Relaxed structures from a DFT study of Sn(NMe2)4 adsorbed on chlorinated monoclinic HfO2(-111), with 2.3 terminal Cl and 6.9 bridging Cl per nm²

They can include metastable forms and reference structures, such as a clean host or a free molecule. Learned potentials proposed many of the starting structures, and made any amorphous part.

A slab (C8Cl24H24Hf36N4O60Sn), relaxed in r2SCAN+rVV10 with the first 42 atoms held:
157
Lattice="11.8704 0 0 -4.9449 11.0328 0 0 0 35" pbc="T T F"
Cl 4.511 2.11 5
Cl -1.092 5.788 5.001
Cl 5.171 9.465 5
Cl -0.351 2.509 5.469
Cl 5.913 6.187 5.468
Cl 0.31 9.863 5.469
Cl 7.944 3.608 5.684
Cl 2.34 7.286 5.684
Cl -3.265 10.963 5.684
Cl 7.888 0.628 5.99
Cl 2.283 4.305 5.99
Cl -3.322 7.982 5.99
O 10.39 0.469 7.192
Hf 9.594 2.335 7.177
O 4.785 4.146 7.191
Hf 3.989 6.012 7.177
O -0.821 7.824 7.192
Hf -1.616 9.69 7.177
Hf 3.752 2.41 7.281
Hf -1.853 6.087 7.281
Hf 4.412 9.765 7.281
O 4.139 0.48 7.472
O -1.466 4.158 7.473
O 4.799 7.835 7.473
Hf 6.124 0.074 7.667
Hf 0.519 3.752 7.667
Hf 6.784 7.429 7.666
O 1.78 2.051 7.759
O 8.045 5.729 7.76
O 2.44 9.406 7.759
Hf 0.452 0.42 7.875
Hf 6.717 4.098 7.874
Hf 1.112 7.775 7.874
O 5.896 2.092 8.122
O 0.29 5.77 8.122
O 6.556 9.447 8.122
O -0.585 2.196 8.509
O 5.681 5.873 8.509
O 0.076 9.551 8.509
O 8.383 2.891 8.671
O 2.777 6.569 8.671
O -2.828 10.246 8.671
O 3.76 2.922 9.389
O -1.845 6.599 9.389
O 4.42 10.276 9.387
O 6.624 0.19 9.748
O 1.02 3.868 9.748
O 7.283 7.544 9.747
O 0.229 0.289 9.986
O 6.495 3.967 9.985
O 0.889 7.644 9.986
Hf 5.439 2.033 10.283
Hf -0.166 5.71 10.285
Hf 6.1 9.386 10.282
O 4.193 0.41 10.449
O -1.412 4.087 10.448
O 4.851 7.764 10.451
Hf -0.272 2.315 10.624
Hf 5.992 5.992 10.623
Hf 0.386 9.671 10.625
Hf 8.529 3.479 10.665
Hf 2.922 7.153 10.667
Hf -2.682 10.834 10.667
O 9.673 1.691 10.831
O 4.066 5.368 10.83
O -1.538 9.047 10.83
Hf 8.429 0.061 10.978
Hf 2.823 3.738 10.983
Hf -2.78 7.417 10.981
O 1.755 1.82 11.296
O 8.021 5.498 11.295
O 2.413 9.174 11.296
O 7.24 1.911 11.512
O 1.632 5.585 11.519
O -3.971 9.264 11.511
O 4.497 2.841 11.884
O -1.108 6.519 11.886
O 5.155 10.193 11.881
O -0.122 2.908 12.642
O 6.142 6.581 12.641
O 0.532 10.259 12.648
O 8.852 3.59 12.75
O -2.362 10.943 12.749
O 3.236 7.261 12.752
O 7.978 0.003 13.14
O 2.372 3.676 13.148
O -3.233 7.357 13.146
Hf 1.546 1.676 13.417
Hf 7.816 5.358 13.412
Hf 2.202 9.034 13.412
O 0.203 0.06 13.492
O 6.477 3.742 13.503
O 0.867 7.411 13.515
Hf 7.737 2.026 13.561
Hf 2.126 5.697 13.573
Hf -3.479 9.382 13.565
O 9.718 1.623 13.815
O 4.11 5.297 13.813
O -1.494 8.977 13.815
Hf 4.505 3.366 13.987
Hf -1.107 7.047 13.996
Hf 5.157 10.722 13.982
O 3.465 1.628 14.124
Hf -1.349 3.442 14.141
O -2.142 5.308 14.127
Hf 4.907 7.121 14.133
O 4.114 8.984 14.116
Hf -0.697 10.797 14.15
Cl 6.001 1.469 15.245
Cl 6.634 8.816 15.238
Cl 0.383 5.143 15.273
Cl 0.315 2.163 15.603
Cl 6.581 5.847 15.608
Cl 0.979 9.527 15.612
Cl 8.596 3.256 15.819
Cl 2.99 6.93 15.819
Cl -2.66 10.612 15.789
Cl 3.803 3.657 16.294
Cl -1.809 7.354 16.302
Cl 4.451 11.006 16.29
H 4.564 0.81 17.462
H 7.561 8.418 17.975
H 7.004 10.099 17.951
H 0.654 3.754 18.069
H -0.87 10.271 18.136
H 10.645 2.123 18.192
C 4.582 0.178 18.368
C 7.376 9.303 18.601
H 0.692 10.989 18.583
H 2.221 3.3 18.738
N 0.726 1.829 18.904
C 1.144 3.221 18.896
C -0.711 1.711 19.071
H 4.721 2.777 19.12
H 10.855 0.667 19.161
N -3.26 9.701 19.238
H 6.573 9.036 19.308
H -2.474 7.768 19.409
N 3.961 0.822 19.498
H 0.886 3.758 19.824
Sn 1.995 0.568 19.883
C 4.649 2.024 19.921
H 10.778 2.256 19.95
C -2.681 8.64 20.042
H 5.674 1.786 20.236
H -1.732 8.965 20.476
H 4.134 2.476 20.771
H -3.334 8.305 20.863
H 0.071 1.868 21.84
N 1.983 1.011 21.874
H 3.834 0.095 22.223
C 0.731 1.333 22.524
C 2.906 0.321 22.752
H 0.19 0.449 22.899
H -2.444 10.41 23.154
H 0.912 1.988 23.387
H 3.156 0.958 23.611

A slab (C8Cl24H24Hf36N4O60Sn), relaxed in r2SCAN+rVV10 with the first 42 atoms held:
157
Lattice="11.8704 0 0 -4.9449 11.0328 0 0 0 35" pbc="T T F"
Cl 4.511 2.11 5
Cl -1.092 5.788 5.001
Cl 5.171 9.465 5
Cl -0.351 2.509 5.469
Cl 5.913 6.187 5.468
Cl 0.31 9.863 5.469
Cl 7.944 3.608 5.684
Cl 2.34 7.286 5.684
Cl -3.265 10.963 5.684
Cl 7.888 0.628 5.99
Cl 2.283 4.305 5.99
Cl -3.322 7.982 5.99
O 10.39 0.469 7.192
Hf 9.594 2.335 7.177
O 4.785 4.146 7.191
Hf 3.989 6.012 7.177
O -0.821 7.824 7.192
Hf -1.616 9.69 7.177
Hf 3.752 2.41 7.281
Hf -1.853 6.087 7.281
Hf 4.412 9.765 7.281
O 4.139 0.48 7.472
O -1.466 4.158 7.473
O 4.799 7.835 7.473
Hf 6.124 0.074 7.667
Hf 0.519 3.752 7.667
Hf 6.784 7.429 7.666
O 1.78 2.051 7.759
O 8.045 5.729 7.76
O 2.44 9.406 7.759
Hf 0.452 0.42 7.875
Hf 6.717 4.098 7.874
Hf 1.112 7.775 7.874
O 5.896 2.092 8.122
O 0.29 5.77 8.122
O 6.556 9.447 8.122
O -0.585 2.196 8.509
O 5.681 5.873 8.509
O 0.076 9.551 8.509
O 8.383 2.891 8.671
O 2.777 6.569 8.671
O -2.828 10.246 8.671
O 3.76 2.922 9.389
O -1.846 6.599 9.389
O 4.42 10.277 9.388
O 6.624 0.191 9.748
O 1.019 3.869 9.747
O 7.284 7.545 9.748
O 0.229 0.289 9.985
O 6.495 3.967 9.986
O 0.89 7.644 9.986
Hf 5.439 2.032 10.283
Hf -0.167 5.711 10.284
Hf 6.1 9.387 10.283
O 4.193 0.41 10.448
O -1.413 4.087 10.45
O 4.851 7.764 10.451
Hf -0.272 2.316 10.623
Hf 5.993 5.993 10.623
Hf 0.386 9.672 10.624
Hf 8.528 3.478 10.667
Hf 2.922 7.154 10.666
Hf -2.683 10.834 10.666
O 9.672 1.692 10.831
O 4.067 5.368 10.829
O -1.538 9.047 10.828
Hf 8.429 0.062 10.979
Hf 2.823 3.739 10.981
Hf -2.781 7.418 10.982
O 1.754 1.822 11.294
O 8.021 5.497 11.296
O 2.413 9.176 11.295
O 7.238 1.91 11.517
O 1.633 5.585 11.518
O -3.97 9.265 11.512
O 4.496 2.84 11.885
O -1.108 6.521 11.885
O 5.155 10.196 11.882
O -0.123 2.909 12.641
O 6.143 6.581 12.641
O 0.534 10.261 12.647
O -2.359 10.946 12.746
O 8.847 3.586 12.752
O 3.237 7.263 12.751
O 7.976 0.003 13.143
O 2.372 3.678 13.146
O -3.234 7.357 13.146
Hf 1.547 1.678 13.415
Hf 7.815 5.357 13.412
Hf 2.204 9.035 13.409
O 0.206 0.061 13.496
O 6.474 3.738 13.508
O 0.868 7.412 13.511
Hf 7.734 2.023 13.57
Hf 2.126 5.7 13.571
Hf -3.476 9.383 13.569
O 9.717 1.623 13.815
O 4.111 5.301 13.807
O -1.491 8.976 13.806
Hf 4.501 3.369 13.984
Hf -1.106 7.047 13.992
Hf 5.16 10.722 13.984
O 3.459 1.632 14.133
Hf -1.349 3.441 14.14
O -2.14 5.305 14.119
Hf 4.91 7.123 14.133
O 4.118 8.985 14.113
Hf -0.7 10.8 14.147
Cl 6.636 8.822 15.243
Cl 5.988 1.468 15.265
Cl 0.383 5.146 15.272
Cl 0.321 2.166 15.603
Cl 6.584 5.853 15.607
Cl 0.977 9.519 15.609
Cl 8.59 3.261 15.815
Cl 2.99 6.937 15.816
Cl -2.648 10.601 15.79
Cl 3.806 3.693 16.288
Cl -1.822 7.347 16.294
Cl 4.433 11.015 16.286
H 4.599 0.166 17.67
H 3.475 1.495 17.963
H 1.16 3.835 18.039
H 6.168 9.29 18.017
H -1.105 2.761 18.063
H -3.934 9.091 18.062
C 3.989 0.661 18.442
H -0.714 9.044 18.723
C 7.021 8.995 18.651
H 10.582 1.197 18.853
N 0.651 2.006 18.932
C -0.791 2.166 18.932
H 6.893 7.931 18.896
C 1.331 3.285 18.976
N -1.902 10.748 18.985
H 2.411 3.162 19.082
H 4.697 1.065 19.185
C -1.26 9.563 19.523
H -1.171 2.683 19.828
H 0.982 3.932 19.797
Sn 1.366 0.38 19.93
H -2.007 8.869 19.914
N 7.105 9.786 19.858
H 5.004 10.043 20.111
H -0.539 9.784 20.327
C 5.904 9.722 20.663
H 5.725 8.691 20.998
H 6.007 10.351 21.549
H 1.172 2.805 21.79
N 1.444 0.732 21.939
C 1.674 2.075 22.428
H -3.075 9.758 22.371
H 2.741 2.348 22.487
C -2.869 10.755 22.766
H -1.775 10.875 22.843
H 1.258 2.181 23.439
H -3.272 10.798 23.786

A slab (C8Cl24H24Hf36N4O60Sn), relaxed in r2SCAN+rVV10 with the first 42 atoms held:
157
Lattice="11.8704 0 0 -4.9449 11.0328 0 0 0 35" pbc="T T F"
Cl 4.511 2.11 5
Cl -1.092 5.788 5.001
Cl 5.171 9.465 5
Cl -0.351 2.509 5.469
Cl 5.913 6.187 5.468
Cl 0.31 9.863 5.469
Cl 7.944 3.608 5.684
Cl 2.34 7.286 5.684
Cl -3.265 10.963 5.684
Cl 7.888 0.628 5.99
Cl 2.283 4.305 5.99
Cl -3.322 7.982 5.99
O 10.39 0.469 7.192
Hf 9.594 2.335 7.177
O 4.785 4.146 7.191
Hf 3.989 6.012 7.177
O -0.821 7.824 7.192
Hf -1.616 9.69 7.177
Hf 3.752 2.41 7.281
Hf -1.853 6.087 7.281
Hf 4.412 9.765 7.281
O 4.139 0.48 7.472
O -1.466 4.158 7.473
O 4.799 7.835 7.473
Hf 6.124 0.074 7.667
Hf 0.519 3.752 7.667
Hf 6.784 7.429 7.666
O 1.78 2.051 7.759
O 8.045 5.729 7.76
O 2.44 9.406 7.759
Hf 0.452 0.42 7.875
Hf 6.717 4.098 7.874
Hf 1.112 7.775 7.874
O 5.896 2.092 8.122
O 0.29 5.77 8.122
O 6.556 9.447 8.122
O -0.585 2.196 8.509
O 5.681 5.873 8.509
O 0.076 9.551 8.509
O 8.383 2.891 8.671
O 2.777 6.569 8.671
O -2.828 10.246 8.671
O 3.76 2.921 9.387
O -1.845 6.598 9.389
O 4.419 10.277 9.389
O 6.624 0.191 9.748
O 1.019 3.868 9.748
O 7.284 7.545 9.747
O 0.229 0.288 9.986
O 6.495 3.966 9.986
O 0.889 7.644 9.986
Hf 5.439 2.032 10.283
Hf -0.167 5.71 10.285
Hf 6.098 9.387 10.284
O 4.191 0.409 10.45
O -1.414 4.087 10.452
O 4.851 7.764 10.451
Hf -0.273 2.315 10.622
Hf 5.993 5.993 10.622
Hf 0.386 9.671 10.623
Hf 8.527 3.476 10.668
Hf 2.922 7.154 10.667
Hf -2.683 10.831 10.667
O 9.672 1.691 10.829
O 4.067 5.369 10.826
O -1.538 9.046 10.829
Hf 8.429 0.062 10.982
Hf 2.823 3.74 10.98
Hf -2.781 7.416 10.981
O 1.755 1.818 11.294
O 8.021 5.497 11.295
O 2.414 9.175 11.293
O 7.237 1.908 11.519
O 1.633 5.586 11.518
O -3.972 9.262 11.516
O 4.497 2.844 11.882
O -1.108 6.52 11.885
O 5.156 10.198 11.884
O -0.125 2.902 12.642
O 6.146 6.586 12.64
O 0.534 10.259 12.643
O 8.844 3.585 12.753
O 3.238 7.263 12.751
O -2.365 10.938 12.751
O 7.973 0.001 13.147
O 2.369 3.677 13.14
O -3.232 7.356 13.147
Hf 1.547 1.675 13.41
Hf 7.814 5.356 13.41
Hf 2.207 9.033 13.408
O 0.207 0.055 13.505
O 6.474 3.738 13.506
O 0.869 7.409 13.512
Hf 7.726 2.022 13.576
Hf 2.128 5.696 13.575
Hf -3.477 9.377 13.571
O 9.712 1.621 13.811
O 4.115 5.301 13.798
O -1.492 8.977 13.815
Hf 4.5 3.367 13.983
Hf -1.104 7.046 13.994
Hf 5.16 10.724 13.991
O 3.464 1.626 14.109
Hf -1.356 3.442 14.136
O -2.143 5.306 14.12
Hf 4.912 7.121 14.133
O 4.124 8.984 14.114
Hf -0.692 10.8 14.145
Cl 5.978 1.483 15.28
Cl 0.381 5.139 15.269
Cl 6.646 8.818 15.265
Cl 0.305 2.159 15.599
Cl 6.577 5.84 15.603
Cl 0.986 9.526 15.596
Cl 8.595 3.256 15.819
Cl 2.993 6.936 15.815
Cl -2.626 10.611 15.807
Cl 3.718 3.678 16.255
Cl -1.809 7.344 16.297
Cl 4.451 11.016 16.293
H 2.308 1.593 17.928
H 6.226 3.402 17.882
H 1.845 10.788 17.915
H -0.395 9.742 18.073
H 1.527 3.148 18.228
H 5.526 4.982 18.243
N 5.044 0.678 18.648
H 7.037 1.379 18.563
C 6.185 4.191 18.636
C 6.487 0.447 18.708
C 1.731 2.156 18.663
H 7.193 4.62 18.733
H 0.762 1.652 18.797
C -0.618 10.456 18.875
H -1.697 10.624 18.878
H 6.818 0.003 19.663
H -0.347 9.966 19.826
N 2.434 2.231 19.923
N 5.74 3.671 19.909
Sn 4.457 2.097 20.025
H 1.609 4.105 20.526
H 4.881 5.51 20.578
C 1.757 3.074 20.888
C 5.582 4.721 20.898
H 0.764 2.664 21.115
H 6.549 5.205 21.088
H 2.321 3.118 21.822
H 5.223 4.308 21.843
N 4.693 1.571 21.967
H 6.674 2.253 22.047
H 2.826 0.625 22.071
C 3.78 0.644 22.599
H 6.466 0.583 22.609
C 6.002 1.583 22.584
H -0.771 10.648 22.626
H 3.584 0.941 23.64
H 5.937 1.933 23.625

A slab (C8Cl24H24Hf36N4O60Sn), relaxed in r2SCAN+rVV10 with the first 42 atoms held:
157
Lattice="11.8704 0 0 -4.9449 11.0328 0 0 0 35" pbc="T T F"
Cl 4.511 2.11 5
Cl -1.092 5.788 5.001
Cl 5.171 9.465 5
Cl -0.351 2.509 5.469
Cl 5.913 6.187 5.468
Cl 0.31 9.863 5.469
Cl 7.944 3.608 5.684
Cl 2.34 7.286 5.684
Cl -3.265 10.963 5.684
Cl 7.888 0.628 5.99
Cl 2.283 4.305 5.99
Cl -3.322 7.982 5.99
O 10.39 0.469 7.192
Hf 9.594 2.335 7.177
O 4.785 4.146 7.191
Hf 3.989 6.012 7.177
O -0.821 7.824 7.192
Hf -1.616 9.69 7.177
Hf 3.752 2.41 7.281
Hf -1.853 6.087 7.281
Hf 4.412 9.765 7.281
O 4.139 0.48 7.472
O -1.466 4.158 7.473
O 4.799 7.835 7.473
Hf 6.124 0.074 7.667
Hf 0.519 3.752 7.667
Hf 6.784 7.429 7.666
O 1.78 2.051 7.759
O 8.045 5.729 7.76
O 2.44 9.406 7.759
Hf 0.452 0.42 7.875
Hf 6.717 4.098 7.874
Hf 1.112 7.775 7.874
O 5.896 2.092 8.122
O 0.29 5.77 8.122
O 6.556 9.447 8.122
O -0.585 2.196 8.509
O 5.681 5.873 8.509
O 0.076 9.551 8.509
O 8.383 2.891 8.671
O 2.777 6.569 8.671
O -2.828 10.246 8.671
O 3.76 2.922 9.388
O -1.846 6.599 9.389
O 4.42 10.277 9.388
O 6.624 0.191 9.747
O 1.019 3.869 9.747
O 7.284 7.545 9.747
O 0.229 0.289 9.986
O 6.495 3.967 9.985
O 0.889 7.644 9.986
Hf 5.439 2.032 10.283
Hf -0.167 5.711 10.284
Hf 6.099 9.387 10.284
O 4.192 0.41 10.448
O -1.413 4.087 10.451
O 4.852 7.764 10.451
Hf -0.273 2.315 10.622
Hf 5.993 5.993 10.623
Hf 0.387 9.671 10.621
Hf 8.528 3.478 10.667
Hf 2.923 7.155 10.667
Hf -2.683 10.832 10.666
O 9.672 1.692 10.829
O 4.067 5.369 10.829
O -1.538 9.046 10.826
Hf 8.429 0.062 10.981
Hf 2.823 3.74 10.981
Hf -2.782 7.419 10.982
O 1.755 1.821 11.295
O 8.02 5.498 11.296
O 2.416 9.175 11.293
O 7.238 1.91 11.516
O 1.633 5.586 11.518
O -3.972 9.264 11.515
O 4.497 2.845 11.883
O -1.108 6.522 11.885
O 5.157 10.198 11.884
O -0.122 2.905 12.642
O 6.143 6.584 12.643
O 0.537 10.261 12.637
O -2.366 10.941 12.747
O 8.846 3.588 12.751
O 3.239 7.263 12.752
O 7.976 0.002 13.144
O 2.37 3.679 13.144
O -3.235 7.357 13.147
Hf 1.547 1.675 13.411
Hf 7.813 5.357 13.412
Hf 2.206 9.036 13.411
O 0.205 0.058 13.505
O 6.474 3.74 13.506
O 0.869 7.411 13.51
Hf 7.731 2.024 13.57
Hf 2.127 5.699 13.572
Hf -3.477 9.38 13.574
O 9.716 1.623 13.811
O 4.111 5.301 13.811
O -1.49 8.977 13.804
Hf 4.5 3.368 13.986
Hf -1.104 7.048 13.989
Hf 5.158 10.725 13.991
O 3.462 1.629 14.111
Hf -1.353 3.445 14.135
O -2.141 5.308 14.117
Hf 4.911 7.122 14.137
O 4.123 8.985 14.115
Hf -0.691 10.8 14.136
Cl 5.978 1.474 15.254
Cl 0.38 5.148 15.27
Cl 6.644 8.823 15.269
Cl 0.312 2.168 15.606
Cl 6.576 5.842 15.61
Cl 0.986 9.539 15.594
Cl 8.596 3.26 15.81
Cl 2.99 6.939 15.818
Cl -2.626 10.613 15.79
Cl 3.763 3.666 16.282
Cl -1.829 7.35 16.29
Cl 4.438 11.02 16.293
H 6.294 3.073 17.688
H 7.036 1.49 18.015
H 1.524 1.149 18.14
H 1.575 8.192 18.164
H -0.103 8.713 18.296
H -3.314 9.724 18.442
C 6.698 2.419 18.478
H 2.889 2.14 18.662
C 0.858 8.712 18.813
C 2.285 1.268 18.921
H 7.584 2.928 18.891
N 3.113 0.073 18.985
H 3.361 9.637 18.954
N 1.314 10.07 19.052
C -2.633 9.932 19.28
H 4.696 4.01 19.409
H -2.009 9.047 19.419
N 5.722 2.157 19.505
H 0.763 8.107 19.731
C 2.641 10.086 19.65
H 7.909 0.079 19.842
Sn 4.929 0.351 19.873
H 1.752 1.477 19.864
C 5.207 3.353 20.132
H -3.262 10.052 20.178
H 6.019 3.94 20.587
H 2.702 9.525 20.597
H 4.499 3.098 20.923
N 4.715 0.436 21.905
H -1.933 10.245 21.983
H 6.494 1.521 22.133
C -1.064 10.503 22.59
C 5.876 0.811 22.688
H -0.535 9.568 22.843
H 1.563 10.985 22.968
H -1.435 10.926 23.533
H 5.561 1.298 23.62
